Relaxed structures from a DFT study of CHNH adsorbed on Al-terminated Al3Ta(110)

They can include metastable forms and reference structures, such as a clean host or a free molecule. Learned potentials proposed many of the starting structures, and made any amorphous part.

A slab (Al66CH2NTa18), relaxed in rev-vdW-DF2 with the first 48 atoms held:
88
Lattice="10.8783 0 0 -2.7196 12.8247 0 0 0 25" pbc="T T F"
Al 1.36 2.138 6
Al 4.079 2.138 6
Al 6.799 2.138 6
Al 9.518 2.138 6
Al -1.36 6.412 6
Al 1.36 6.412 6
Al 4.079 6.412 6
Al 6.799 6.412 6
Al -1.36 10.687 6
Al 1.36 10.687 6
Al 4.079 10.687 6
Al 6.799 10.687 6
Al 0 0 7.36
Ta 2.72 0 7.36
Al 5.439 0 7.36
Ta 8.159 0 7.36
Ta 0 4.275 7.36
Al 2.72 4.275 7.36
Ta 5.439 4.275 7.36
Al 8.159 4.275 7.36
Al 0 8.55 7.36
Ta 2.72 8.55 7.36
Al 5.439 8.55 7.36
Ta 8.159 8.55 7.36
Al 1.36 2.138 8.72
Al 4.079 2.138 8.72
Al 6.799 2.138 8.72
Al 9.518 2.138 8.72
Al -1.36 6.412 8.72
Al 1.36 6.412 8.72
Al 4.079 6.412 8.72
Al 6.799 6.412 8.72
Al -1.36 10.687 8.72
Al 1.36 10.687 8.72
Al 4.079 10.687 8.72
Al 6.799 10.687 8.72
Ta 0 0 10.079
Al 2.72 0 10.079
Ta 5.439 0 10.079
Al 8.159 0 10.079
Al 0 4.275 10.079
Ta 2.72 4.275 10.079
Al 5.439 4.275 10.079
Ta 8.159 4.275 10.079
Ta 0 8.55 10.079
Al 2.72 8.55 10.079
Ta 5.439 8.55 10.079
Al 8.159 8.55 10.079
Al 1.366 2.137 11.422
Al 4.063 2.139 11.448
Al 6.787 2.14 11.42
Al 9.521 2.139 11.417
Al 1.357 6.422 11.409
Al 4.085 6.425 11.408
Al 6.801 6.417 11.407
Al 9.516 6.416 11.407
Al -1.354 10.686 11.404
Al 1.363 10.687 11.416
Al 4.079 10.686 11.416
Al 6.793 10.681 11.412
Ta 0.002 4.28 12.769
Ta 5.458 4.302 12.769
Ta 2.714 8.54 12.79
Ta 8.153 8.539 12.779
Ta 5.427 12.814 12.781
Ta 2.69 0.003 12.884
Al 2.745 4.327 12.895
Al 5.434 0.028 13.039
Al 8.168 4.281 13.001
Al -0.005 8.518 12.99
Al 5.434 8.547 13.005
Al 8.108 12.755 12.979
Al -1.357 6.407 14.046
Al 6.804 6.412 14.043
Al -1.385 10.614 14.03
Al 9.492 2.139 14.058
Al 6.844 2.159 14.061
Al 1.28 2.313 14.098
Al 4.223 2.256 14.107
Al 1.355 6.407 14.061
Al 4.09 6.413 14.059
Al 1.346 10.643 14.057
Al 4.069 10.685 14.056
Al 6.774 10.665 14.062
C 2.289 0.639 14.933
N 2.825 1.893 15.388
H 1.708 0.134 15.721
H 2.731 2.116 16.387

A slab (Al66CH2NTa18), relaxed in rev-vdW-DF2 with the first 48 atoms held:
88
Lattice="10.8783 0 0 -2.7196 12.8247 0 0 0 25" pbc="T T F"
Al 1.36 2.138 6
Al 4.079 2.138 6
Al 6.799 2.138 6
Al 9.518 2.138 6
Al -1.36 6.412 6
Al 1.36 6.412 6
Al 4.079 6.412 6
Al 6.799 6.412 6
Al -1.36 10.687 6
Al 1.36 10.687 6
Al 4.079 10.687 6
Al 6.799 10.687 6
Al 0 0 7.36
Ta 2.72 0 7.36
Al 5.439 0 7.36
Ta 8.159 0 7.36
Ta 0 4.275 7.36
Al 2.72 4.275 7.36
Ta 5.439 4.275 7.36
Al 8.159 4.275 7.36
Al 0 8.55 7.36
Ta 2.72 8.55 7.36
Al 5.439 8.55 7.36
Ta 8.159 8.55 7.36
Al 1.36 2.138 8.72
Al 4.079 2.138 8.72
Al 6.799 2.138 8.72
Al 9.518 2.138 8.72
Al -1.36 6.412 8.72
Al 1.36 6.412 8.72
Al 4.079 6.412 8.72
Al 6.799 6.412 8.72
Al -1.36 10.687 8.72
Al 1.36 10.687 8.72
Al 4.079 10.687 8.72
Al 6.799 10.687 8.72
Ta 0 0 10.079
Al 2.72 0 10.079
Ta 5.439 0 10.079
Al 8.159 0 10.079
Al 0 4.275 10.079
Ta 2.72 4.275 10.079
Al 5.439 4.275 10.079
Ta 8.159 4.275 10.079
Ta 0 8.55 10.079
Al 2.72 8.55 10.079
Ta 5.439 8.55 10.079
Al 8.159 8.55 10.079
Al 1.361 2.142 11.413
Al 4.079 2.141 11.414
Al 6.8 2.134 11.409
Al 9.517 2.135 11.411
Al -1.357 6.41 11.406
Al 1.361 6.41 11.429
Al 4.077 6.411 11.442
Al 6.797 6.409 11.407
Al -1.359 10.693 11.411
Al 1.357 10.682 11.416
Al 4.08 10.681 11.414
Al 6.799 10.691 11.41
Ta 2.717 0.013 12.798
Ta -0.007 4.28 12.778
Ta 5.451 4.274 12.775
Ta 2.713 8.53 12.763
Ta 8.161 8.562 12.781
Ta 5.44 12.823 12.788
Al -0.001 0.007 12.998
Al 2.722 4.331 12.968
Al 8.159 4.271 12.987
Al 0.001 8.538 13.019
Al 5.436 8.532 13.022
Al 2.72 12.821 13.008
Al 6.798 2.145 14.044
Al 9.517 2.146 14.046
Al 1.358 2.157 14.05
Al 4.085 2.158 14.049
Al 6.823 6.399 14.036
Al 9.497 6.399 14.034
Al -1.352 10.692 14.046
Al 4.066 10.666 14.049
Al 6.79 10.687 14.044
Al 1.373 10.669 14.052
Al 1.307 6.426 14.179
Al 4.149 6.425 14.211
C 3.304 6.13 16.04
N 2.002 6.172 16.012
H 1.483 5.934 16.867
H 3.777 5.854 17

A slab (Al66CH2NTa18), relaxed in rev-vdW-DF2 with the first 48 atoms held:
88
Lattice="10.8783 0 0 -2.7196 12.8247 0 0 0 25" pbc="T T F"
Al 1.36 2.138 6
Al 4.079 2.138 6
Al 6.799 2.138 6
Al 9.518 2.138 6
Al -1.36 6.412 6
Al 1.36 6.412 6
Al 4.079 6.412 6
Al 6.799 6.412 6
Al -1.36 10.687 6
Al 1.36 10.687 6
Al 4.079 10.687 6
Al 6.799 10.687 6
Al 0 0 7.36
Ta 2.72 0 7.36
Al 5.439 0 7.36
Ta 8.159 0 7.36
Ta 0 4.275 7.36
Al 2.72 4.275 7.36
Ta 5.439 4.275 7.36
Al 8.159 4.275 7.36
Al 0 8.55 7.36
Ta 2.72 8.55 7.36
Al 5.439 8.55 7.36
Ta 8.159 8.55 7.36
Al 1.36 2.138 8.72
Al 4.079 2.138 8.72
Al 6.799 2.138 8.72
Al 9.518 2.138 8.72
Al -1.36 6.412 8.72
Al 1.36 6.412 8.72
Al 4.079 6.412 8.72
Al 6.799 6.412 8.72
Al -1.36 10.687 8.72
Al 1.36 10.687 8.72
Al 4.079 10.687 8.72
Al 6.799 10.687 8.72
Ta 0 0 10.079
Al 2.72 0 10.079
Ta 5.439 0 10.079
Al 8.159 0 10.079
Al 0 4.275 10.079
Ta 2.72 4.275 10.079
Al 5.439 4.275 10.079
Ta 8.159 4.275 10.079
Ta 0 8.55 10.079
Al 2.72 8.55 10.079
Ta 5.439 8.55 10.079
Al 8.159 8.55 10.079
Al 4.07 2.125 11.436
Al 6.796 2.143 11.4
Al 9.518 2.143 11.393
Al 1.357 6.415 11.408
Al 4.078 6.418 11.41
Al 6.798 6.418 11.408
Al 9.51 6.419 11.404
Al -1.352 10.693 11.42
Al 1.353 10.691 11.419
Al 4.082 10.682 11.409
Al 6.8 10.685 11.41
Al 1.362 2.13 11.459
Ta -0.031 4.298 12.76
Ta 5.44 4.295 12.775
Ta 2.717 8.546 12.778
Ta 8.16 8.551 12.782
Ta 5.451 12.808 12.768
Ta 2.726 0.013 12.932
Al 2.761 12.8 12.927
Al 2.712 4.263 12.988
Al 8.142 4.287 12.999
Al 0 8.527 12.983
Al 5.438 8.544 13.005
Al 8.141 12.81 12.966
Al 6.831 2.128 14.031
Al 9.441 2.147 14.016
Al 1.358 6.408 14.047
Al 4.067 6.41 14.049
Al 6.793 6.417 14.044
Al 9.51 6.414 14.041
Al 4.235 2.249 14.083
Al -1.361 10.638 14.059
Al 1.376 10.627 14.055
Al 4.086 10.673 14.055
Al 6.801 10.675 14.054
Al 1.156 2.352 14.163
C 1.994 0.915 15.147
N 3.374 0.905 15.099
H 3.86 0.174 15.637
H 1.523 0.186 15.819
